Relaxed structures: I4/mmm In(101) on P4/nmm LaSF(001)

5 cells of In(101) on 3 of LaSF(001), with [1-3-1] along [110]; the film is strained by +3.2% and −0.5% in the plane and −2.0% along its normal. The learned potential PET-MAD placed the film on the substrate, for up to three pairs of terminations. DFT then relaxed up to 6 Å on each side of the interface, with the rest of the substrate held and the rest of the film rigid, and the same atoms of each slab alone.

The interface (F18In25La18S18), relaxed in r2SCAN+rVV10:
79
Lattice="4.0386 4.0386 0 -8.0772 4.0386 0 0 0 46.08" pbc="T T F"
S -6.056 4.04 6.955
S -2.017 4.04 6.955
S 2.022 4.04 6.955
La 0.004 2.014 7.85
La -4.034 6.053 7.85
La 0.004 6.053 7.85
F -2.017 2.016 9.466
F -4.033 4.034 9.468
F 0.006 4.034 9.468
F -6.055 6.054 9.466
F -2.017 6.054 9.466
F -4.033 8.072 9.468
La -6.056 4.037 11.072
La -2.017 4.037 11.072
La 2.022 4.037 11.072
S -4.039 2.019 11.895
S 0 2.019 11.895
S -4.039 6.058 11.895
S -6.058 4.039 14.001
S -2.019 4.039 14.001
S 2.019 4.039 14.001
La -4.039 2.019 14.823
La 0 2.019 14.823
La -4.039 6.058 14.823
F 0 0 16.414
F -2.019 2.019 16.414
F 2.019 2.019 16.414
F -4.039 4.039 16.414
F 0 4.039 16.414
F -2.019 6.058 16.414
La -6.058 4.039 18.006
La -2.019 4.039 18.006
La 2.019 4.039 18.006
S -4.039 2.019 18.828
S 0 2.019 18.828
S -4.039 6.058 18.828
S -6.058 4.039 20.933
S -2.019 4.039 20.933
S 2.019 4.039 20.933
La -4.041 2.02 21.72
La 0.001 2.018 21.713
La -4.037 6.055 21.72
F -2.012 2.023 23.358
F -8.072 4.042 23.356
F -4.039 4.039 23.374
F -0.005 4.028 23.355
F -6.063 6.051 23.359
F -2.021 6.056 23.375
La -6.05 4.028 24.929
La -2.026 4.045 24.93
La 2.018 4.039 24.871
S 0.002 2.015 25.813
S 0.019 6.031 25.816
S -4.063 6.08 25.827
In 0.835 5.141 28.538
In 0.052 1.941 28.594
In -2.348 4.307 28.65
In -4.796 6.803 28.561
In -5.641 3.621 28.656
In -1.74 2.572 31.31
In -7.419 4.183 31.329
In -4.171 5.001 31.265
In -0.912 5.806 31.257
In 1.484 3.398 31.356
In -1.226 0.917 33.948
In -3.649 3.34 33.948
In -0.418 4.148 33.948
In -6.072 5.763 33.948
In -2.841 6.571 33.948
In 0.145 2.249 36.519
In -5.509 3.865 36.519
In -2.278 4.673 36.519
In 0.953 5.48 36.519
In -4.701 7.096 36.519
In -1.713 2.793 39.195
In 1.518 3.601 39.195
In -7.367 4.409 39.195
In -4.136 5.217 39.195
In -0.905 6.024 39.195

The strained slab of I4/mmm In(101) alone (In25), relaxed in r2SCAN+rVV10:
25
Lattice="4.0386 4.0386 0 -8.0772 4.0386 0 0 0 24" pbc="T T F"
In 0.082 1.859 6.629
In -5.572 3.475 6.63
In -2.341 4.283 6.631
In 0.89 5.091 6.629
In -4.765 6.705 6.629
In -1.685 2.497 9.315
In 1.545 3.305 9.314
In -7.34 4.112 9.315
In -4.109 4.921 9.315
In -0.877 5.728 9.315
In -1.184 0.68 11.989
In -3.607 3.103 11.989
In -0.376 3.91 11.989
In -6.03 5.526 11.989
In -2.799 6.334 11.989
In 0.187 2.012 14.56
In -5.467 3.627 14.56
In -2.236 4.435 14.56
In 0.995 5.243 14.56
In -4.659 6.858 14.56
In -1.671 2.556 17.236
In 1.56 3.364 17.236
In -7.325 4.172 17.236
In -4.094 4.979 17.236
In -0.863 5.787 17.236
